Relaxed crystal structures

YCoB4 (Pbam), relaxed in r2SCAN:
{"group": "Pbam", "cell": {"a": 5.889, "b": 11.409, "c": 3.395}, "sites": [["Y", "4g", 0.1263, 0.1507, 0], ["Co", "4g", 0.1327, 0.4118, 0], ["B", "4h", 0.0233, 0.6902, 0.5], ["B", "4h", 0.1123, 0.5463, 0.5], ["B", "4h", 0.1392, 0.9674, 0.5], ["B", "4h", 0.2182, 0.8161, 0.5]]}

CaB4 (Pnma), relaxed in r2SCAN:
{"group": "Pnma", "cell": {"a": 5.479, "b": 4.381, "c": 8.198}, "sites": [["Ca", "4c", 0.0796, 0.25, 0.135], ["B", "4c", 0.0926, 0.25, 0.6341], ["B", "4c", 0.2639, 0.25, 0.8254], ["B", "8d", 0.1129, 0.058, 0.4279]]}
